Relaxed structures: MnPd2Ga

The outermost plane of Ga on both faces of a (100) film of MnPd2Ga was replaced by Al, Cd or In. The film has 16 atoms in its cell. They relaxed, at the in-plane lattice that an earlier step gave it.

A (100) film of MnPd2Ga, about 8 Å thick ({110} on the underlying tetragonal axes), spin-polarized, relaxed in PBEsol:
16
Lattice="7.1886 0 0 0 3.9547 0 0 0 18.932" pbc="T T F"
Mn 3.594 1.977 6.418
Pd 1.686 0 6.524
Pd 5.503 0 6.524
Ga 0 1.977 6.464
Ga 3.594 0 8.408
Mn 0 0 8.467
Pd 1.85 1.977 8.48
Pd 5.339 1.977 8.48
Pd 1.745 0 10.452
Pd 5.444 0 10.452
Ga 0 1.977 10.524
Mn 3.594 1.977 10.465
Pd 1.909 1.977 12.408
Pd 5.28 1.977 12.408
Mn 0 0 12.514
Ga 3.594 0 12.468

A (100) film of MnPd2Ga, about 8 Å thick ({110} on the underlying tetragonal axes), spin-polarized, relaxed in r2SCAN:
16
Lattice="7.1886 0 0 0 3.9547 0 0 0 18.932" pbc="T T F"
Ga 0 1.977 6.314
Mn 3.594 1.977 6.308
Pd 1.624 0 6.439
Pd 5.565 0 6.439
Ga 3.594 0 8.337
Pd 1.881 1.977 8.442
Pd 5.307 1.977 8.442
Mn 0 0 8.461
Pd 1.713 0 10.49
Pd 5.476 0 10.49
Mn 3.594 1.977 10.471
Ga 0 1.977 10.595
Pd 1.97 1.977 12.493
Pd 5.218 1.977 12.493
Mn 0 0 12.624
Ga 3.594 0 12.618

A (100) film of MnPd2Ga, about 8 Å thick ({110} on the underlying tetragonal axes), with Al for the outermost Ga, spin-polarized, relaxed in PBEsol:
16
Lattice="7.1886 0 0 0 3.9547 0 0 0 19.0953" pbc="T T F"
Mn 3.594 1.977 6.5
Pd 1.657 0 6.599
Pd 5.531 0 6.599
Al 0 1.977 6.571
Ga 3.594 0 8.484
Mn 0 0 8.566
Pd 1.836 1.977 8.552
Pd 5.353 1.977 8.552
Pd 1.759 0 10.544
Pd 5.43 0 10.544
Mn 3.594 1.977 10.529
Ga 0 1.977 10.611
Al 3.594 0 12.524
Pd 1.937 1.977 12.496
Pd 5.252 1.977 12.496
Mn 0 0 12.595

A (100) film of MnPd2Ga, about 8 Å thick ({110} on the underlying tetragonal axes), with Al for the outermost Ga, spin-polarized, relaxed in r2SCAN:
16
Lattice="7.1886 0 0 0 3.9547 0 0 0 19.0953" pbc="T T F"
Mn 3.594 1.977 6.382
Pd 1.602 0 6.511
Pd 5.586 0 6.511
Al 0 1.977 6.465
Ga 3.594 0 8.419
Pd 1.873 1.977 8.512
Pd 5.315 1.977 8.512
Mn 0 0 8.554
Mn 3.594 1.977 10.542
Pd 1.721 0 10.583
Pd 5.468 0 10.583
Ga 0 1.977 10.676
Al 3.594 0 12.63
Pd 1.992 1.977 12.584
Pd 5.197 1.977 12.584
Mn 0 0 12.713

A (100) film of MnPd2Ga, about 8 Å thick ({110} on the underlying tetragonal axes), with Cd for the outermost Ga, spin-polarized, relaxed in PBEsol:
16
Lattice="7.1886 0 0 0 3.9547 0 0 0 19.0953" pbc="T T F"
Cd 0 1.977 6.264
Mn 3.594 1.977 6.503
Pd 1.9 0 6.642
Pd 5.289 0 6.642
Mn 0 0 8.464
Ga 3.594 0 8.612
Pd 1.852 1.977 8.571
Pd 5.337 1.977 8.571
Pd 1.742 0 10.524
Pd 5.446 0 10.524
Ga 0 1.977 10.484
Mn 3.594 1.977 10.632
Pd 1.695 1.977 12.453
Pd 5.494 1.977 12.453
Mn 0 0 12.593
Cd 3.594 0 12.831

A (100) film of MnPd2Ga, about 8 Å thick ({110} on the underlying tetragonal axes), with Cd for the outermost Ga, spin-polarized, relaxed in r2SCAN:
16
Lattice="7.1886 0 0 0 3.9547 0 0 0 19.0953" pbc="T T F"
Cd 0 1.977 6.104
Mn 3.594 1.977 6.381
Pd 1.868 0 6.575
Pd 5.32 0 6.575
Mn 0 0 8.447
Ga 3.594 0 8.547
Pd 1.87 1.977 8.553
Pd 5.318 1.977 8.553
Pd 1.724 0 10.542
Pd 5.465 0 10.542
Ga 0 1.977 10.548
Mn 3.594 1.977 10.648
Pd 1.726 1.977 12.521
Pd 5.463 1.977 12.521
Mn 0 0 12.714
Cd 3.594 0 12.991

A (100) film of MnPd2Ga, about 8 Å thick ({110} on the underlying tetragonal axes), with In for the outermost Ga, spin-polarized, relaxed in PBEsol:
16
Lattice="7.1886 0 0 0 3.9547 0 0 0 19.0953" pbc="T T F"
In 0 1.977 6.246
Mn 3.594 1.977 6.483
Pd 1.85 0 6.611
Pd 5.338 0 6.611
Mn 0 0 8.48
Ga 3.594 0 8.582
Pd 1.867 1.977 8.571
Pd 5.321 1.977 8.571
Pd 1.727 0 10.525
Pd 5.462 0 10.525
Ga 0 1.977 10.513
Mn 3.594 1.977 10.615
Pd 1.744 1.977 12.484
Pd 5.445 1.977 12.484
Mn 0 0 12.612
In 3.594 0 12.849

A (100) film of MnPd2Ga, about 8 Å thick ({110} on the underlying tetragonal axes), with In for the outermost Ga, spin-polarized, relaxed in r2SCAN:
16
Lattice="7.1886 0 0 0 3.9547 0 0 0 19.0953" pbc="T T F"
In 0 1.977 6.076
Mn 3.594 1.977 6.367
Pd 1.804 0 6.536
Pd 5.384 0 6.536
Mn 0 0 8.468
Ga 3.594 0 8.507
Pd 1.882 1.977 8.545
Pd 5.307 1.977 8.545
Pd 1.712 0 10.55
Pd 5.476 0 10.55
Ga 0 1.977 10.588
Mn 3.594 1.977 10.627
Pd 1.79 1.977 12.559
Pd 5.399 1.977 12.559
Mn 0 0 12.728
In 3.594 0 13.019
